Relaxed structures from a DFT study of CH3CNHCH adsorbed on Ru(0001)

They can include metastable forms and reference structures, such as a clean host or a free molecule. Learned potentials proposed many of the starting structures, and made any amorphous part.

A slab (C3H5NRu64), relaxed in rev-vdW-DF2 with the first 32 atoms held:
73
Lattice="10.8425 0 0 -5.4212 9.3898 0 0 0 22.5" pbc="T T F"
Ru 0 1.565 6
Ru 2.711 1.565 6
Ru 5.421 1.565 6
Ru 8.132 1.565 6
Ru -1.355 3.912 6
Ru 1.355 3.912 6
Ru 4.066 3.912 6
Ru 6.777 3.912 6
Ru -2.711 6.26 6
Ru 0 6.26 6
Ru 2.711 6.26 6
Ru 5.421 6.26 6
Ru -4.066 8.607 6
Ru -1.355 8.607 6
Ru 1.355 8.607 6
Ru 4.066 8.607 6
Ru 1.355 0.783 8.138
Ru 4.066 0.783 8.138
Ru 6.777 0.783 8.138
Ru 9.487 0.783 8.138
Ru 0 3.13 8.138
Ru 2.711 3.13 8.138
Ru 5.421 3.13 8.138
Ru 8.132 3.13 8.138
Ru -1.355 5.477 8.138
Ru 1.355 5.477 8.138
Ru 4.066 5.477 8.138
Ru 6.777 5.477 8.138
Ru -2.711 7.825 8.138
Ru 0 7.825 8.138
Ru 2.711 7.825 8.138
Ru 5.421 7.825 8.138
Ru -4.046 8.609 10.243
Ru 1.36 8.605 10.248
Ru 0.007 1.561 10.27
Ru 2.711 1.569 10.271
Ru 5.435 1.563 10.274
Ru 8.136 1.557 10.267
Ru -1.346 3.904 10.261
Ru 1.363 3.911 10.279
Ru 4.073 3.898 10.268
Ru 6.782 3.919 10.277
Ru -2.71 6.257 10.277
Ru 0.007 6.26 10.274
Ru 2.72 6.26 10.268
Ru 5.427 6.262 10.252
Ru -1.344 8.602 10.271
Ru 4.072 8.609 10.272
Ru 1.349 0.764 12.329
Ru 4.068 0.788 12.323
Ru 6.795 0.76 12.33
Ru 9.49 0.779 12.338
Ru -0.005 3.114 12.326
Ru 2.72 3.097 12.329
Ru 5.427 3.09 12.33
Ru 8.136 3.131 12.329
Ru -1.374 5.472 12.319
Ru -2.664 7.842 12.323
Ru -0.029 7.842 12.32
Ru 1.32 5.449 12.375
Ru 4.065 5.394 12.401
Ru 6.811 5.444 12.366
Ru 2.718 7.852 12.405
Ru 5.448 7.901 12.377
C 5.376 6.561 13.873
C 2.897 6.573 13.998
H 0.87 5.695 14.366
N 4.155 6.168 14.475
H 6.225 6.223 14.51
C 1.786 6.098 14.901
H 4.188 5.507 15.264
H 1.373 6.951 15.464
H 2.102 5.299 15.596

A slab (C3H5NRu64), relaxed in rev-vdW-DF2 with the first 32 atoms held:
73
Lattice="10.8425 0 0 -5.4212 9.3898 0 0 0 22.5" pbc="T T F"
Ru 0 1.565 6
Ru 2.711 1.565 6
Ru 5.421 1.565 6
Ru 8.132 1.565 6
Ru -1.355 3.912 6
Ru 1.355 3.912 6
Ru 4.066 3.912 6
Ru 6.777 3.912 6
Ru -2.711 6.26 6
Ru 0 6.26 6
Ru 2.711 6.26 6
Ru 5.421 6.26 6
Ru -4.066 8.607 6
Ru -1.355 8.607 6
Ru 1.355 8.607 6
Ru 4.066 8.607 6
Ru 1.355 0.783 8.138
Ru 4.066 0.783 8.138
Ru 6.777 0.783 8.138
Ru 9.487 0.783 8.138
Ru 0 3.13 8.138
Ru 2.711 3.13 8.138
Ru 5.421 3.13 8.138
Ru 8.132 3.13 8.138
Ru -1.355 5.477 8.138
Ru 1.355 5.477 8.138
Ru 4.066 5.477 8.138
Ru 6.777 5.477 8.138
Ru -2.711 7.825 8.138
Ru 0 7.825 8.138
Ru 2.711 7.825 8.138
Ru 5.421 7.825 8.138
Ru -1.347 3.909 10.244
Ru 4.069 3.906 10.241
Ru -2.695 6.253 10.248
Ru 5.42 6.252 10.248
Ru 0.005 1.562 10.267
Ru 2.718 1.563 10.266
Ru 5.425 1.568 10.272
Ru 8.141 1.567 10.269
Ru 1.364 3.904 10.275
Ru 6.783 3.906 10.271
Ru 0.008 6.254 10.273
Ru 2.716 6.253 10.276
Ru -4.058 8.595 10.259
Ru -1.349 8.6 10.272
Ru 1.362 8.591 10.278
Ru 4.074 8.601 10.272
Ru 6.776 0.734 12.317
Ru 1.356 0.774 12.332
Ru 4.05 0.768 12.332
Ru 9.51 0.77 12.332
Ru -0.012 3.117 12.332
Ru 2.727 3.119 12.332
Ru -1.342 5.47 12.327
Ru 1.355 5.466 12.334
Ru 4.061 5.472 12.328
Ru -2.695 7.838 12.322
Ru -0.007 7.806 12.334
Ru 2.725 7.805 12.333
Ru 5.41 7.837 12.322
Ru 5.441 3.082 12.399
Ru 8.115 3.081 12.397
Ru 6.78 5.501 12.416
C 6.788 2.939 14.034
C 6.763 5.33 14.415
H 6.791 2.038 14.669
N 6.769 4.082 14.883
H -3.195 7.049 15.335
H 5.885 7.08 15.287
C 6.751 6.417 15.443
H 6.76 3.926 15.899
H 6.717 6.025 16.476

A slab (C3H5NRu64), relaxed in rev-vdW-DF2 with the first 32 atoms held:
73
Lattice="10.8425 0 0 -5.4212 9.3898 0 0 0 22.5" pbc="T T F"
Ru 0 1.565 6
Ru 2.711 1.565 6
Ru 5.421 1.565 6
Ru 8.132 1.565 6
Ru -1.355 3.912 6
Ru 1.355 3.912 6
Ru 4.066 3.912 6
Ru 6.777 3.912 6
Ru -2.711 6.26 6
Ru 0 6.26 6
Ru 2.711 6.26 6
Ru 5.421 6.26 6
Ru -4.066 8.607 6
Ru -1.355 8.607 6
Ru 1.355 8.607 6
Ru 4.066 8.607 6
Ru 1.355 0.783 8.138
Ru 4.066 0.783 8.138
Ru 6.777 0.783 8.138
Ru 9.487 0.783 8.138
Ru 0 3.13 8.138
Ru 2.711 3.13 8.138
Ru 5.421 3.13 8.138
Ru 8.132 3.13 8.138
Ru -1.355 5.477 8.138
Ru 1.355 5.477 8.138
Ru 4.066 5.477 8.138
Ru 6.777 5.477 8.138
Ru -2.711 7.825 8.138
Ru 0 7.825 8.138
Ru 2.711 7.825 8.138
Ru 5.421 7.825 8.138
Ru -0.007 1.563 10.235
Ru 4.066 8.611 10.24
Ru 2.714 1.557 10.264
Ru 5.426 1.558 10.28
Ru 8.137 1.565 10.274
Ru -1.343 3.911 10.272
Ru 1.364 3.901 10.264
Ru 4.08 3.907 10.263
Ru 6.789 3.903 10.28
Ru -2.697 6.248 10.281
Ru 0.001 6.255 10.266
Ru 2.728 6.256 10.266
Ru 5.426 6.267 10.271
Ru -4.069 8.607 10.269
Ru -1.34 8.604 10.273
Ru 1.365 8.597 10.273
Ru 6.797 0.772 12.333
Ru 9.506 0.77 12.319
Ru 0.018 3.113 12.325
Ru 5.423 3.102 12.322
Ru 8.16 3.107 12.333
Ru 2.727 3.164 12.326
Ru -1.306 5.451 12.333
Ru 1.363 5.469 12.326
Ru 4.03 5.455 12.323
Ru 0.041 7.805 12.331
Ru 2.742 7.815 12.326
Ru 1.378 0.806 12.386
Ru 4.096 0.797 12.356
Ru 6.781 5.439 12.376
Ru -2.64 7.805 12.401
Ru 5.413 7.8 12.404
C 2.347 0.079 13.982
C 6.542 7.306 14.029
H 6.435 5.084 14.351
N -3.317 8.181 14.505
H 3.04 0.617 14.655
C 6.408 6.084 14.9
H -2.751 7.872 15.308
H 5.414 6.067 15.374
H 7.199 6.004 15.667

A slab (C3H5NRu64), relaxed in rev-vdW-DF2 with the first 32 atoms held:
73
Lattice="10.8425 0 0 -5.4212 9.3898 0 0 0 22.5" pbc="T T F"
Ru 0 1.565 6
Ru 2.711 1.565 6
Ru 5.421 1.565 6
Ru 8.132 1.565 6
Ru -1.355 3.912 6
Ru 1.355 3.912 6
Ru 4.066 3.912 6
Ru 6.777 3.912 6
Ru -2.711 6.26 6
Ru 0 6.26 6
Ru 2.711 6.26 6
Ru 5.421 6.26 6
Ru -4.066 8.607 6
Ru -1.355 8.607 6
Ru 1.355 8.607 6
Ru 4.066 8.607 6
Ru 1.355 0.783 8.138
Ru 4.066 0.783 8.138
Ru 6.777 0.783 8.138
Ru 9.487 0.783 8.138
Ru 0 3.13 8.138
Ru 2.711 3.13 8.138
Ru 5.421 3.13 8.138
Ru 8.132 3.13 8.138
Ru -1.355 5.477 8.138
Ru 1.355 5.477 8.138
Ru 4.066 5.477 8.138
Ru 6.777 5.477 8.138
Ru -2.711 7.825 8.138
Ru 0 7.825 8.138
Ru 2.711 7.825 8.138
Ru 5.421 7.825 8.138
Ru 2.705 1.568 10.242
Ru 8.142 1.564 10.249
Ru 0.005 1.56 10.27
Ru 5.432 1.565 10.272
Ru -1.355 3.91 10.273
Ru 1.369 3.915 10.273
Ru 4.073 3.909 10.27
Ru 6.788 3.904 10.268
Ru 0.006 6.246 10.268
Ru -2.701 6.266 10.274
Ru 2.718 6.259 10.28
Ru 5.427 6.253 10.261
Ru -4.054 8.604 10.276
Ru -1.348 8.611 10.252
Ru 1.358 8.607 10.269
Ru 4.072 8.606 10.275
Ru 1.322 0.796 12.322
Ru 9.527 0.802 12.319
Ru 0.007 3.136 12.323
Ru 2.724 3.113 12.329
Ru 5.429 3.128 12.337
Ru 8.12 3.105 12.332
Ru -1.352 5.438 12.33
Ru 1.353 5.442 12.328
Ru 4.079 5.461 12.326
Ru 6.777 5.478 12.328
Ru 5.449 7.82 12.318
Ru 6.783 0.815 12.405
Ru 4.052 0.852 12.376
Ru -0.003 7.74 12.4
Ru -2.741 7.789 12.365
Ru 2.75 7.803 12.378
C -1.282 8.914 13.884
C 1.199 8.913 13.989
H 3.222 8 14.337
N -0.059 8.513 14.474
H -2.127 8.575 14.523
C 2.314 8.425 14.879
H -0.089 7.851 15.263
H 2.751 9.273 15.43
H 1.997 7.634 15.581
